Relaxed structures from a DFT study of a free-standing (0001) film of 3 cation layers cut from wurtzite (P63mc) ZnO; 2×2 cell, with 1 × (O²⁻ added on the positive face and O²⁻ taken off on the negative face) per 36 Å² cell

They can include metastable forms, forms that only their symmetry keeps from distorting, and reference structures, such as a clean host or a free molecule. Many lattices were held, and may come from another functional. Learned potentials proposed many of the starting structures, and made any amorphous part.

A film (12 O and 12 Zn atoms), relaxed in r2SCAN+rVV10:
24
Lattice="6.4613 0 0 3.2307 5.5957 0 0 0 21.1" pbc="T T F"
O 3.294 1.818 7.008
O 6.496 1.767 7.179
O 8.174 4.669 7.18
Zn 4.848 0.923 7.634
Zn 6.757 3.552 7.61
Zn 1.714 1.173 7.748
Zn 3.064 3.509 7.749
O 6.389 3.765 9.529
O 1.646 0.976 9.687
O 4.725 0.994 9.691
O 3.203 3.669 9.688
Zn 6.396 1.856 10.153
Zn 4.783 4.692 10.202
Zn 8.047 4.712 10.152
Zn 3.215 1.866 10.613
O 6.442 1.892 12.111
O 4.846 4.656 12.149
O 8.039 4.656 12.11
Zn 6.447 3.733 12.384
O 3.2 1.876 12.663
Zn 4.978 0.85 13.031
Zn 1.424 0.85 13.054
Zn 3.2 3.928 13.053
O 6.421 0.016 14.092
